Relaxed surfaces of YAu7Hf2 (Pmmn)

Miller indices refer to the conventional cell with roughly a = 5.0 Å, b = 15.2 Å, c = 5.0 Å. A slab's termination, or an adsorbate's site, needn't be the most stable one. Unless it was free, the lattice is the bulk crystal's, which may come from another functional.

A (100) slab with O added as an adsorbate (28 Au, 8 Hf, 1 O and 4 Y atoms), relaxed in r2SCAN with the first 20 atoms held:
41
Lattice="5.0152 0 0 0 15.2878 0 0 0 22.7988" pbc="T T F"
Au 4.459 11.466 6.143
Au 1.925 10.02 6.152
Au 1.925 12.912 6.152
Au 1.857 0.51 6.387
Au 1.857 7.134 6.387
Au 4.383 1.944 6.49
Y 1.868 3.822 6.542
Au 4.383 5.7 6.49
Hf 4.408 8.61 6.46
Hf 4.408 14.322 6.46
Y 2.937 11.466 8.659
Hf 0.536 1.013 8.853
Hf 0.536 6.631 8.853
Au 3.078 8.143 8.917
Au 0.489 9.564 8.852
Au 0.489 13.368 8.852
Au 3.078 14.789 8.917
Au 2.96 2.393 9.039
Au 2.96 5.251 9.039
Au 0.412 3.822 9.144
Au 4.641 11.456 11.056
Au 2.09 10.013 11.227
Au 2.11 12.891 11.286
Au 4.543 1.877 11.39
Au 1.975 7.122 11.379
Hf 4.513 8.645 11.427
Au 1.963 0.484 11.481
Au 4.56 5.718 11.458
Hf 4.545 14.272 11.479
Y 2.085 3.829 11.62
Y 3.189 11.331 13.732
Hf 0.684 6.712 13.843
Au 0.683 9.589 13.802
Au 0.603 12.945 13.772
Au 3.214 8.162 13.905
Au 3.366 14.716 13.875
Au 3.266 2.495 13.993
Hf 0.809 0.9 14.102
Au 3.179 5.33 14.13
Au 0.694 3.855 14.191
O 1.667 0.095 15.474

A (100) slab with O added as an adsorbate (28 Au, 8 Hf, 1 O and 4 Y atoms), relaxed in r2SCAN with the first 20 atoms held:
41
Lattice="5.0152 0 0 0 15.2878 0 0 0 22.7988" pbc="T T F"
Au 4.459 11.466 6.143
Au 1.925 10.02 6.152
Au 1.925 12.912 6.152
Au 1.857 0.51 6.387
Au 1.857 7.134 6.387
Au 4.383 1.944 6.49
Y 1.868 3.822 6.542
Au 4.383 5.7 6.49
Hf 4.408 8.61 6.46
Hf 4.408 14.322 6.46
Y 2.937 11.466 8.659
Hf 0.536 1.013 8.853
Hf 0.536 6.631 8.853
Au 3.078 8.143 8.917
Au 0.489 9.564 8.852
Au 0.489 13.368 8.852
Au 3.078 14.789 8.917
Au 2.96 2.393 9.039
Au 2.96 5.251 9.039
Au 0.412 3.822 9.144
Au 4.628 11.474 11.146
Au 2.088 12.908 11.25
Au 1.961 0.534 11.345
Au 2.075 10.041 11.252
Au 4.513 5.744 11.441
Au 1.946 7.149 11.387
Hf 4.495 8.672 11.439
Hf 4.515 14.283 11.447
Au 4.541 1.905 11.476
Y 2.017 3.853 11.646
Hf 0.664 6.71 13.84
Au 0.673 9.608 13.797
Y 3.182 11.41 13.766
Au 0.648 13.223 13.781
Au 3.123 2.45 13.928
Au 3.204 8.182 13.907
Au 3.18 14.616 13.86
Hf 0.646 0.898 14.053
Au 3.183 5.329 14.125
Au 0.679 3.972 14.335
O 0.171 1.803 15.543

A (100) slab with O added as an adsorbate (28 Au, 8 Hf, 1 O and 4 Y atoms), relaxed in r2SCAN with the first 20 atoms held:
41
Lattice="5.0152 0 0 0 15.2878 0 0 0 22.7988" pbc="T T F"
Au 4.459 11.466 6.143
Au 1.925 10.02 6.152
Au 1.925 12.912 6.152
Au 1.857 0.51 6.387
Au 1.857 7.134 6.387
Au 4.383 1.944 6.49
Y 1.868 3.822 6.542
Au 4.383 5.7 6.49
Hf 4.408 8.61 6.46
Hf 4.408 14.322 6.46
Y 2.937 11.466 8.659
Hf 0.536 1.013 8.853
Hf 0.536 6.631 8.853
Au 3.078 8.143 8.917
Au 0.489 9.564 8.852
Au 0.489 13.368 8.852
Au 3.078 14.789 8.917
Au 2.96 2.393 9.039
Au 2.96 5.251 9.039
Au 0.412 3.822 9.144
Au 4.602 11.465 11.132
Au 2.06 10.029 11.276
Au 2.06 12.902 11.277
Au 1.963 0.528 11.374
Au 4.546 1.925 11.449
Au 4.545 5.718 11.449
Au 1.962 7.114 11.374
Hf 4.485 8.641 11.447
Hf 4.486 14.289 11.448
Y 2.092 3.821 11.627
Hf 0.648 1.019 13.842
Hf 0.651 6.618 13.843
Au 0.647 9.391 13.808
Au 0.646 13.533 13.809
Au 3.189 8.038 13.923
Y 3.124 11.463 13.909
Au 3.186 14.887 13.924
Au 3.118 2.418 14.17
Au 0.575 3.818 14.162
Au 3.12 5.219 14.17
O 1.203 11.462 14.596

A (100) slab (28 Au, 8 Hf and 4 Y atoms), relaxed in r2SCAN with the first 20 atoms held:
40
Lattice="5.0152 0 0 0 15.2878 0 0 0 22.7988" pbc="T T F"
Au 4.459 11.466 6.143
Au 1.925 10.02 6.152
Au 1.925 12.912 6.152
Au 1.857 0.51 6.387
Au 1.857 7.134 6.387
Au 4.383 1.944 6.49
Y 1.868 3.822 6.542
Au 4.383 5.7 6.49
Hf 4.408 8.61 6.46
Hf 4.408 14.322 6.46
Y 2.937 11.466 8.659
Hf 0.536 1.013 8.853
Hf 0.536 6.631 8.853
Au 3.078 8.143 8.917
Au 0.489 9.564 8.852
Au 0.489 13.368 8.852
Au 3.078 14.789 8.917
Au 2.96 2.393 9.039
Au 2.96 5.251 9.039
Au 0.412 3.822 9.144
Au 4.623 11.469 11.138
Au 2.074 10.043 11.264
Au 2.076 12.897 11.26
Au 1.953 0.502 11.392
Au 1.951 7.15 11.39
Hf 4.497 8.662 11.448
Hf 4.499 14.274 11.448
Au 4.538 1.917 11.451
Au 4.538 5.732 11.45
Y 2.09 3.824 11.639
Hf 0.635 0.963 13.846
Hf 0.637 6.673 13.845
Au 0.663 9.585 13.807
Y 3.181 11.471 13.757
Au 0.663 13.343 13.804
Au 3.191 8.149 13.913
Au 3.189 14.778 13.912
Au 3.118 2.374 14.151
Au 0.584 3.818 14.159
Au 3.118 5.262 14.157
